Relaxed structures: P21/m Nb2Se3(10-1) on Fm-3m CoSi2(111)

4 cells of Nb2Se3(10-1) on 11 of CoSi2(111), with [101] along [2-31]; the film is strained by +1.5% and −3.9% in the plane and +1.1% along its normal. The learned potential PET-MAD placed the film on the substrate, for up to three pairs of terminations. DFT then relaxed up to 6 Å on each side of the interface, with the rest of the substrate held and the rest of the film rigid, and the same atoms of each slab alone.

The interface (44 Co, 32 Nb, 48 Se and 88 Si atoms), relaxed in r2SCAN+rVV10:
212
Lattice="-1.8766 9.7513 0 -13.1365 -3.2504 0 0 0 35.84" pbc="T T F"
Si -13.142 -1.083 6.899
Si -9.389 -1.083 6.899
Si -5.635 -1.082 6.899
Si -11.265 2.168 6.899
Si -7.512 2.168 6.899
Si -3.759 2.168 6.899
Si -13.142 5.418 6.899
Si -9.389 5.418 6.899
Si -5.635 5.418 6.899
Si -1.882 5.418 6.899
Si -3.759 8.669 6.899
Co -11.264 -0.002 7.516
Co -7.511 -0.002 7.516
Co -3.757 -0.002 7.516
Co -0.004 -0.002 7.516
Co -13.141 3.249 7.516
Co -9.387 3.248 7.516
Co -5.634 3.248 7.516
Co -1.881 3.248 7.516
Co -11.264 6.499 7.516
Co -7.511 6.499 7.516
Co -3.757 6.499 7.516
Si -11.264 -2.167 8.292
Si -13.14 1.083 8.292
Si -9.387 1.083 8.292
Si -5.634 1.083 8.292
Si -1.881 1.083 8.292
Si -11.264 4.333 8.292
Si -7.51 4.334 8.292
Si -3.757 4.333 8.292
Si -9.387 7.584 8.292
Si -5.634 7.584 8.292
Si -1.881 7.584 8.292
Si -11.263 0.002 9.816
Si -7.509 0.001 9.816
Si -3.756 0.002 9.816
Si -0.003 0.001 9.816
Si -13.139 3.252 9.816
Si -9.386 3.252 9.816
Si -5.633 3.252 9.816
Si -1.88 3.252 9.816
Si -11.263 6.502 9.816
Si -7.509 6.502 9.816
Si -3.756 6.502 9.816
Co -11.266 -2.167 10.589
Co -13.143 1.084 10.589
Co -9.39 1.084 10.589
Co -5.636 1.084 10.589
Co -1.883 1.084 10.589
Co -11.266 4.334 10.589
Co -7.513 4.334 10.589
Co -3.76 4.334 10.589
Co -9.39 7.585 10.589
Co -5.636 7.585 10.589
Co -1.883 7.585 10.589
Si -13.14 -1.083 11.356
Si -9.387 -1.083 11.356
Si -5.633 -1.083 11.356
Si -11.263 2.168 11.356
Si -7.51 2.168 11.356
Si -3.757 2.168 11.356
Si -13.14 5.418 11.356
Si -9.387 5.418 11.356
Si -5.633 5.418 11.356
Si -1.88 5.418 11.356
Si -3.757 8.669 11.356
Si -11.235 -2.178 12.891
Si -13.11 1.098 12.883
Si -9.38 1.086 12.9
Si -5.633 1.101 12.893
Si -1.858 1.1 12.878
Si -11.247 4.327 12.889
Si -7.516 4.33 12.887
Si -3.732 4.342 12.881
Si -9.38 7.582 12.889
Si -5.635 7.587 12.872
Si -1.851 7.574 12.875
Co -13.105 -1.064 13.62
Co -3.726 2.184 13.635
Co -5.628 5.409 13.643
Co -3.739 8.674 13.613
Co -9.368 -1.088 13.681
Co -5.632 -1.068 13.669
Co -11.252 2.184 13.688
Co -7.511 2.179 13.687
Co -13.113 5.395 13.679
Co -9.394 5.413 13.69
Co -1.839 5.417 13.665
Si -13.121 -3.23 14.322
Si -3.736 0.016 14.332
Si -7.495 6.504 14.33
Si -3.735 6.507 14.303
Si -11.236 0.014 14.424
Si -7.502 0.012 14.436
Si -5.609 3.249 14.386
Si -1.848 3.258 14.409
Si -11.257 6.511 14.436
Si -13.124 3.247 14.476
Si -9.376 3.257 14.465
Si -13.101 -1.046 15.87
Si -3.685 2.165 15.906
Si -13.163 5.414 15.94
Si -5.599 5.389 15.928
Si -1.833 5.381 15.94
Si -3.73 8.698 15.878
Si -9.37 -1.055 15.965
Si -5.623 -1.061 15.961
Si -11.266 2.162 15.959
Si -7.5 2.169 15.973
Si -9.404 5.432 15.967
Co -3.718 6.506 16.53
Co -13.128 -3.2 16.574
Co -3.716 0 16.591
Co -7.496 6.486 16.573
Co -5.557 3.22 16.673
Co -1.82 3.241 16.741
Co -7.48 0.015 16.756
Co -11.209 0.054 16.752
Co -9.409 3.275 16.823
Co -11.309 6.506 16.78
Co -13.176 3.217 16.902
Si -5.6 7.576 17.149
Si -11.333 -2.093 17.248
Si -11.313 4.334 17.218
Si -7.45 4.334 17.235
Si -3.715 4.352 17.234
Si -1.939 7.648 17.204
Si -5.545 1.088 17.312
Si -1.857 1.095 17.27
Si -9.36 7.571 17.274
Si -13.1 0.93 17.417
Si -9.325 1.042 17.413
Se -13.369 2.52 19.329
Se -10.072 3.069 19.366
Se -12.159 5.798 19.43
Se -6.885 3.856 19.549
Se -5.719 7.336 19.524
Se -2.408 8.191 19.52
Se -3.551 4.587 19.581
Se -8.999 6.624 19.558
Se -12.558 -1.677 19.754
Nb -11.539 0.648 19.869
Se -2.749 0.978 19.891
Nb -1.258 3.267 19.876
Se -9.349 -0.793 19.983
Se -6.037 0.021 19.977
Nb -8.15 1.417 20.161
Nb -4.893 2.289 20.216
Nb -11.897 3.928 21.131
Nb -8.761 4.663 21.183
Nb -5.449 5.469 21.193
Nb -2.104 6.334 21.171
Nb -13.977 5.956 21.3
Nb -4.236 8.36 21.308
Nb -10.834 6.701 21.38
Nb -7.484 7.523 21.367
Nb -12.761 -0.732 22.169
Nb -9.43 0.118 22.341
Nb -3.01 1.709 22.34
Nb -6.217 0.939 22.388
Se -11.568 1.527 22.363
Se -1.708 3.945 22.393
Se -8.314 2.382 22.566
Se -5.032 3.192 22.624
Se -13.715 4.024 22.938
Se -0.88 0.255 23.037
Se -10.482 4.826 23.031
Se -7.215 5.634 23.003
Se -3.893 6.466 22.964
Se -10.751 -2.182 23.113
Se -4.158 -0.571 23.15
Se -7.447 -1.389 23.166
Se -12.819 -0.525 25.358
Se -9.535 0.287 25.358
Se -6.251 1.1 25.358
Se -2.967 1.913 25.358
Se -11.656 2.947 25.518
Se -8.372 3.759 25.518
Se -5.088 4.572 25.518
Se -1.803 5.385 25.518
Se -13.831 5.413 25.751
Se -10.547 6.226 25.751
Se -7.263 7.038 25.751
Se -3.979 7.851 25.751
Nb -10.758 -2.072 26.038
Nb -7.474 -1.259 26.038
Nb -4.19 -0.447 26.038
Nb -0.906 0.366 26.038
Nb -11.395 1.073 27.191
Nb -8.11 1.885 27.191
Nb -4.826 2.698 27.191
Nb -1.542 3.51 27.191
Nb -13.417 3.075 27.338
Nb -10.133 3.887 27.338
Nb -6.849 4.7 27.338
Nb -3.565 5.513 27.338
Nb -14.069 6.248 28.093
Nb -10.785 7.061 28.093
Nb -7.501 7.874 28.093
Nb -4.217 8.686 28.093
Se -10.982 -1.298 28.559
Se -7.698 -0.486 28.559
Se -4.414 0.327 28.559
Se -1.13 1.14 28.559
Se -12.041 4.834 28.956
Se -8.757 5.647 28.956
Se -5.472 6.46 28.956
Se -2.188 7.272 28.956
Se -13.168 1.218 29.056
Se -9.883 2.031 29.056
Se -6.599 2.844 29.056
Se -3.315 3.656 29.056

The strained slab of P21/m Nb2Se3(10-1) alone (32 Nb and 48 Se atoms), relaxed in r2SCAN+rVV10:
80
Lattice="-1.8766 9.7513 0 -13.1365 -3.2504 0 0 0 23.04" pbc="T T F"
Se -12.179 5.777 6.648
Se -5.611 7.402 6.648
Se -9.987 3.046 6.709
Se -3.419 4.671 6.709
Se -13.28 2.242 6.769
Se -6.712 3.867 6.768
Se -8.888 6.643 6.827
Se -2.32 8.269 6.828
Se -12.448 -1.344 7.221
Se -9.182 -0.564 7.243
Se -5.88 0.281 7.222
Se -2.614 1.061 7.243
Nb -11.241 0.88 7.672
Nb -7.969 1.673 7.667
Nb -4.674 2.505 7.673
Nb -1.4 3.299 7.667
Nb -11.79 3.997 8.412
Nb -8.679 4.703 8.421
Nb -5.221 5.623 8.412
Nb -2.111 6.328 8.42
Nb -13.807 6.13 8.592
Nb -10.805 6.773 8.571
Nb -7.241 7.753 8.591
Nb -4.237 8.398 8.57
Nb -12.678 -0.585 9.743
Nb -9.396 0.231 9.749
Nb -6.109 1.041 9.744
Nb -2.829 1.855 9.75
Se -11.485 1.696 10.039
Se -8.2 2.493 10.04
Se -4.917 3.321 10.039
Se -1.632 4.118 10.04
Se -13.659 4.158 10.157
Se -7.091 5.783 10.157
Se -10.37 4.959 10.279
Se -3.802 6.585 10.279
Se -10.61 -2.107 10.444
Se -7.33 -1.294 10.395
Se -4.042 -0.482 10.444
Se -0.761 0.331 10.395
Se -12.696 -0.425 12.688
Se -9.412 0.388 12.688
Se -6.128 1.201 12.688
Se -2.844 2.013 12.688
Se -11.532 3.047 12.849
Se -8.248 3.86 12.849
Se -4.964 4.673 12.849
Se -1.68 5.485 12.849
Se -13.708 5.513 13.081
Se -10.424 6.326 13.081
Se -7.139 7.139 13.081
Se -3.855 7.951 13.081
Nb -10.635 -1.971 13.368
Nb -7.351 -1.159 13.368
Nb -4.067 -0.346 13.368
Nb -0.783 0.467 13.368
Nb -11.271 1.173 14.521
Nb -7.987 1.986 14.521
Nb -4.703 2.798 14.521
Nb -1.419 3.611 14.521
Nb -13.294 3.175 14.668
Nb -10.01 3.988 14.668
Nb -6.726 4.8 14.668
Nb -3.442 5.613 14.668
Nb -13.946 6.349 15.424
Nb -10.662 7.162 15.424
Nb -7.377 7.974 15.424
Nb -4.093 8.787 15.424
Se -10.859 -1.198 15.889
Se -7.574 -0.385 15.889
Se -4.29 0.428 15.889
Se -1.006 1.24 15.889
Se -11.917 4.935 16.287
Se -8.633 5.748 16.287
Se -5.349 6.56 16.287
Se -2.065 7.373 16.287
Se -13.044 1.319 16.387
Se -9.76 2.132 16.387
Se -6.476 2.944 16.387
Se -3.192 3.757 16.387
